Relaxed structures: R-3m CaCN2(01-12) on I-42d CuInSe2(103)

6 cells of CaCN2(01-12) on 2 of CuInSe2(103), with [2-1-10] along [3-1-1]; the film is strained by +4.7% and −2.4% in the plane and −1.4% along its normal. The learned potential PET-MAD placed the film on the substrate, for up to three pairs of terminations. DFT then relaxed up to 6 Å on each side of the interface, with the rest of the substrate held and the rest of the film rigid, and the same atoms of each slab alone.

The strained slab of R-3m CaCN2(01-12) alone (42 C, 42 Ca and 84 N atoms), relaxed in r2SCAN+rVV10:
168
Lattice="2.893 10.4423 0 -11.5721 0 0 0 0 32" pbc="T T F"
N -10.74 0.355 7.201
N -4.472 2.096 7.201
N -9.776 3.836 7.201
N -3.507 5.577 7.201
N -8.811 7.317 7.201
N -2.543 9.057 7.201
C -3.359 1.657 7.44
C -8.663 3.397 7.44
C -2.394 5.138 7.44
C -7.698 6.878 7.44
C -1.43 8.618 7.44
C -6.734 10.359 7.44
Ca -6.436 0.769 7.505
Ca -0.167 2.51 7.505
Ca -5.471 4.25 7.505
Ca 0.797 5.991 7.505
Ca -4.507 7.731 7.505
Ca 1.761 9.471 7.505
N -2.231 1.213 7.706
N -7.535 2.954 7.706
N -1.266 4.694 7.706
N -6.57 6.435 7.706
N -0.302 8.175 7.706
N -5.606 9.915 7.706
N -6.412 0.757 9.912
N -0.143 2.498 9.911
N -5.447 4.238 9.911
N 0.821 5.978 9.911
N -4.483 7.719 9.911
N 1.785 9.459 9.911
Ca -2.199 1.194 10.226
Ca -7.503 2.934 10.226
Ca -1.234 4.674 10.226
Ca -6.538 6.415 10.226
Ca -0.27 8.155 10.226
Ca -5.574 9.896 10.226
C -5.326 0.322 10.288
C -10.63 2.062 10.288
C -4.362 3.802 10.288
C -9.666 5.543 10.288
C -3.398 7.283 10.288
C -8.701 9.023 10.288
N -9.543 1.627 10.66
N -3.275 3.367 10.66
N -8.578 5.107 10.66
N -2.31 6.848 10.66
N -7.614 8.588 10.66
N -1.346 10.329 10.66
N -1.965 1.139 12.665
N -7.269 2.88 12.665
N -1.001 4.62 12.665
N -6.305 6.361 12.665
N -0.037 8.101 12.665
N -5.341 9.841 12.665
C -0.924 0.668 13.121
Ca -9.359 1.542 13.121
C -6.228 2.408 13.121
Ca -3.09 3.283 13.121
C 0.041 4.148 13.121
Ca -8.394 5.023 13.121
C -5.263 5.889 13.121
Ca -2.126 6.763 13.121
C 1.005 7.629 13.121
Ca -7.43 8.504 13.121
C -4.299 9.37 13.121
Ca -1.162 10.244 13.121
N -11.454 0.197 13.579
N -5.186 1.938 13.579
N -10.49 3.678 13.579
N -4.221 5.418 13.579
N -9.525 7.159 13.579
N -3.257 8.899 13.579
N -8.984 1.544 15.544
N -2.716 3.284 15.544
N -8.02 5.025 15.544
N -1.751 6.765 15.544
N -7.055 8.505 15.544
N -0.787 10.246 15.544
Ca -11.073 0.206 16
C -7.942 1.072 16
Ca -4.805 1.947 16
C -1.674 2.812 16
Ca -10.109 3.687 16
C -6.978 4.553 16
Ca -3.841 5.427 16
C -0.71 6.293 16
Ca -9.145 7.168 16
C -6.014 8.034 16
Ca -2.876 8.908 16
C 0.255 9.774 16
N -6.9 0.602 16.458
N -0.632 2.342 16.458
N -5.936 4.082 16.458
N 0.332 5.823 16.458
N -4.972 7.563 16.458
N 1.297 9.304 16.458
N -10.699 0.208 18.423
N -4.43 1.948 18.423
N -9.734 3.689 18.423
N -3.466 5.429 18.423
N -8.77 7.17 18.423
N -2.502 8.91 18.423
Ca -6.52 0.611 18.88
C -3.389 1.476 18.88
Ca -0.251 2.351 18.88
C -8.693 3.217 18.88
Ca -5.555 4.091 18.88
C -2.424 4.957 18.88
Ca 0.713 5.832 18.88
C -7.728 6.698 18.88
Ca -4.591 7.572 18.88
C -1.46 8.438 18.88
Ca 1.677 9.313 18.88
C -6.764 10.178 18.88
N -2.347 1.006 19.337
N -7.651 2.747 19.337
N -1.382 4.487 19.337
N -6.686 6.227 19.337
N -0.418 7.968 19.337
N -5.722 9.708 19.337
N -6.333 0.515 21.348
N -0.065 2.256 21.348
N -5.369 3.996 21.348
N 0.899 5.736 21.348
N -4.405 7.477 21.348
N 1.864 9.217 21.348
C -5.251 0.084 21.735
C -10.555 1.825 21.735
C -4.287 3.565 21.735
C -9.591 5.305 21.735
C -3.323 7.046 21.735
C -8.627 8.786 21.735
Ca -2.114 0.955 21.796
Ca -7.418 2.696 21.796
Ca -1.15 4.436 21.796
Ca -6.454 6.176 21.796
Ca -0.186 7.917 21.796
Ca -5.489 9.657 21.796
N -9.474 1.393 22.119
N -3.206 3.133 22.119
N -8.509 4.874 22.119
N -2.241 6.614 22.119
N -7.545 8.354 22.119
N -1.277 10.095 22.119
N -2.055 0.921 24.326
N -7.359 2.661 24.326
N -1.091 4.401 24.326
N -6.395 6.142 24.326
N -0.126 7.882 24.326
N -5.43 9.623 24.326
Ca -9.424 1.369 24.533
Ca -3.156 3.11 24.533
Ca -8.46 4.85 24.533
Ca -2.192 6.591 24.533
Ca -7.496 8.331 24.533
Ca -1.227 10.071 24.533
C -0.933 0.479 24.619
C -6.237 2.219 24.619
C 0.031 3.959 24.619
C -5.273 5.7 24.619
C 0.995 7.44 24.619
C -4.309 9.181 24.619
N -11.396 0.045 24.872
N -5.128 1.785 24.872
N -10.432 3.526 24.872
N -4.164 5.266 24.872
N -9.467 7.007 24.872
N -3.199 8.747 24.872

The interface (42 C, 42 Ca, 28 Cu, 28 In, 84 N and 56 Se atoms), relaxed in r2SCAN+rVV10:
280
Lattice="2.893 10.4423 0 -11.5721 0 0 0 0 56" pbc="T T F"
Se -4.136 6.345 7.252
Se 1.65 6.345 7.252
Se -9.964 2.144 8.075
Se -4.178 2.144 8.075
In -5.3 4.49 8.311
In 0.486 4.49 8.311
Se -7.276 8.426 8.979
Se -1.49 8.426 8.979
In -11.188 0.287 9.305
In -5.402 0.287 9.305
Cu -8.875 6.506 9.351
Cu -3.089 6.506 9.351
Se -7.391 4.542 9.869
Se -1.605 4.542 9.869
Cu -8.807 2.543 10.15
Cu -3.021 2.543 10.15
Se -7.388 0.664 10.86
Se -1.602 0.664 10.86
In -5.801 8.8 11.069
In -0.015 8.8 11.069
Se -4.149 6.852 11.515
Se 1.637 6.852 11.515
In -5.823 4.88 11.921
In -0.037 4.88 11.921
Se -10.126 2.746 12.195
Se -4.34 2.746 12.195
Cu -5.789 0.86 12.671
Cu -0.003 0.86 12.671
Se -7.407 9.291 13.115
Se -1.621 9.291 13.115
Cu -8.679 7.282 13.517
Cu -2.893 7.282 13.517
Se -7.233 5.418 14.016
Se -1.446 5.418 14.016
In -8.679 3.263 14.321
In -2.893 3.263 14.321
Se -7.058 1.254 14.723
Se -1.272 1.254 14.723
In -5.786 9.687 15.126
In 0 9.687 15.126
Se -4.34 7.532 15.431
Se 1.446 7.532 15.431
Cu -5.786 5.668 15.93
Cu 0 5.668 15.93
Se -10.3 3.658 16.332
Se -4.514 3.658 16.332
Cu -5.786 1.649 16.734
Cu 0 1.649 16.734
Se -7.233 10.227 17.234
Se -1.447 10.227 17.234
In -8.679 8.072 17.539
In -2.893 8.072 17.539
Se -7.058 6.063 17.941
Se -1.272 6.063 17.941
In -8.679 4.053 18.343
In -2.893 4.053 18.343
Se -7.233 1.898 18.648
Se -1.446 1.898 18.648
Cu -8.679 0.034 19.147
Cu -2.893 0.034 19.147
Se -4.514 8.467 19.549
Se 1.272 8.467 19.549
Cu -5.786 6.458 19.952
Cu 0 6.458 19.952
Se -10.126 4.593 20.451
Se -4.34 4.593 20.451
In -5.786 2.439 20.756
In 0 2.439 20.756
Se -9.951 0.429 21.158
Se -4.165 0.429 21.158
In -8.679 8.862 21.56
In -2.893 8.862 21.56
Se -7.233 6.707 21.865
Se -1.447 6.707 21.865
Cu -8.679 4.843 22.365
Cu -2.893 4.843 22.365
Se -7.407 2.834 22.767
Se -1.621 2.834 22.767
Cu -8.679 0.824 23.169
Cu -2.893 0.824 23.169
Se -4.34 9.402 23.668
Se 1.446 9.402 23.668
In -5.786 7.248 23.973
In 0 7.248 23.973
Se -9.987 5.222 24.335
Se -4.127 5.265 24.377
In 0 3.191 24.788
In -5.783 3.282 24.773
Se -4.448 1.029 24.944
Se -10.184 1.002 24.968
Cu -2.837 9.515 25.566
Cu -8.698 9.595 25.629
Se -7.382 7.602 26.073
Se -1.501 7.616 26.157
Cu -8.817 5.67 26.346
Cu -2.95 5.693 26.415
Se -7.347 3.81 26.776
Se -1.509 3.752 26.876
In -8.62 1.526 26.962
In -3.089 1.508 27.068
Se -4.305 9.798 27.491
Se 1.686 10.218 27.624
In -5.702 7.65 28.145
In 0.282 8.117 28.111
Cu 0.575 4.083 28.16
Se -4.126 5.69 28.467
Se -9.82 6.055 28.471
Cu -6.052 4.199 28.74
Cu -1.088 2.362 28.836
Se -10.233 1.916 28.89
Se -4.79 2.062 28.873
Cu -6.798 0.898 29.191
N -6.233 7.788 30.423
N -0.004 8.965 30.456
N -1.778 2.294 30.749
N -7.01 4.249 30.7
N -7.891 0.712 31.001
C -5.245 7.33 31.047
C 1.12 8.771 30.952
Ca -2.995 4.427 31.06
N -0.976 5.703 31.091
Ca -8.262 6.32 31.052
Ca -7.215 9.978 31.084
Ca -3.759 0.904 31.219
Ca -2.002 7.833 31.249
C -6.845 0.155 31.346
C -0.719 1.944 31.298
Ca -9.022 2.908 31.267
C -6.023 3.746 31.258
C 0.16 5.345 31.361
N 2.234 8.588 31.427
N 1.313 4.995 31.649
N -4.283 6.873 31.628
N -2.906 10.043 31.683
N 0.334 1.583 31.793
N -5.037 3.233 31.77
N -7.996 6.279 33.521
N -7.032 9.713 33.523
N -2.752 4.471 33.586
N -3.651 0.959 33.657
N -8.941 2.796 33.71
N -1.783 7.899 33.657
C -1.675 4.07 34.029
Ca -10.081 4.957 34.048
C -6.96 5.816 34.003
Ca -3.872 6.634 34.05
Ca -9.092 8.432 33.991
C -5.981 9.279 34
C -2.567 0.553 34.073
Ca -10.997 1.478 34.113
C -7.88 2.316 34.104
Ca -4.763 3.157 34.089
C -0.684 7.518 34.058
Ca -2.827 10.105 34.094
N -1.483 0.143 34.482
N -6.819 1.835 34.496
N -0.602 3.664 34.476
N -5.929 5.353 34.486
N 0.417 7.146 34.459
N -4.934 8.848 34.478
N -10.835 1.408 36.48
N -4.567 3.148 36.48
N -9.871 4.889 36.48
N -3.602 6.629 36.48
N -8.906 8.37 36.48
N -2.638 10.11 36.48
Ca -1.352 0.07 36.936
C -9.793 0.936 36.936
Ca -6.656 1.811 36.936
C -3.525 2.677 36.936
Ca -0.388 3.551 36.936
C -8.829 4.417 36.936
Ca -5.692 5.292 36.936
C -2.561 6.157 36.936
Ca 0.577 7.032 36.936
C -7.864 7.898 36.936
Ca -4.727 8.772 36.936
C -1.596 9.638 36.936
N -8.751 0.466 37.394
N -2.483 2.206 37.394
N -7.787 3.947 37.394
N -1.519 5.687 37.394
N -6.823 7.427 37.394
N -0.555 9.168 37.394
N -0.978 0.072 39.359
N -6.281 1.812 39.359
N -0.013 3.553 39.359
N -5.317 5.293 39.359
N 0.951 7.034 39.359
N -4.353 8.774 39.359
Ca -8.371 0.475 39.815
C -5.24 1.341 39.816
Ca -2.102 2.215 39.815
C -10.543 3.081 39.816
Ca -7.406 3.956 39.815
C -4.275 4.821 39.816
Ca -1.138 5.696 39.815
C -9.579 6.562 39.816
Ca -6.442 7.436 39.815
C -3.311 8.302 39.816
Ca -0.174 9.177 39.815
C -8.615 10.043 39.816
N -4.198 0.87 40.273
N -9.502 2.611 40.273
N -3.233 4.351 40.273
N -8.537 6.091 40.273
N -2.269 7.832 40.273
N -7.573 9.572 40.273
N -7.996 0.477 42.238
N -1.728 2.217 42.238
N -7.032 3.957 42.238
N -0.763 5.698 42.238
N -6.067 7.438 42.238
N 0.201 9.178 42.238
C -6.954 0.005 42.695
Ca -3.817 0.879 42.694
C -0.686 1.745 42.695
Ca -9.121 2.62 42.694
C -5.99 3.485 42.695
Ca -2.853 4.36 42.694
C 0.278 5.226 42.695
Ca -8.157 6.101 42.694
C -5.026 6.966 42.695
Ca -1.888 7.841 42.694
C 1.243 8.707 42.695
Ca -7.192 9.581 42.694
N -11.216 1.275 43.152
N -4.948 3.015 43.152
N -10.252 4.755 43.152
N -3.984 6.496 43.152
N -9.288 8.236 43.152
N -3.019 9.977 43.152
N -3.631 0.784 45.163
N -8.935 2.524 45.163
N -2.666 4.265 45.163
N -7.97 6.005 45.163
N -1.702 7.745 45.163
N -7.006 9.486 45.163
C -2.549 0.353 45.55
Ca -10.984 1.224 45.611
C -7.853 2.093 45.55
Ca -4.716 2.964 45.611
C -1.584 3.834 45.55
Ca -10.02 4.705 45.611
C -6.888 5.574 45.55
Ca -3.751 6.445 45.611
C -0.62 7.314 45.55
Ca -9.055 8.185 45.611
C -5.924 9.055 45.55
Ca -2.787 9.926 45.611
N -6.771 1.661 45.934
N -0.503 3.402 45.934
N -5.807 5.142 45.934
N 0.461 6.883 45.934
N -4.843 8.623 45.934
N 1.426 10.363 45.934
N -10.925 1.189 48.141
N -4.656 2.93 48.141
N -9.96 4.67 48.141
N -3.692 6.41 48.141
N -8.996 8.151 48.141
N -2.728 9.891 48.141
Ca -6.722 1.638 48.348
Ca -0.453 3.378 48.348
Ca -5.757 5.119 48.348
Ca 0.511 6.859 48.348
Ca -4.793 8.6 48.348
Ca 1.475 10.34 48.348
C -9.803 0.747 48.434
C -3.535 2.488 48.434
C -8.839 4.228 48.434
C -2.571 5.968 48.434
C -7.874 7.709 48.434
C -1.606 9.449 48.434
N -8.694 0.314 48.687
N -2.425 2.054 48.687
N -7.729 3.794 48.687
N -1.461 5.535 48.687
N -6.765 7.275 48.687
N -0.497 9.016 48.687
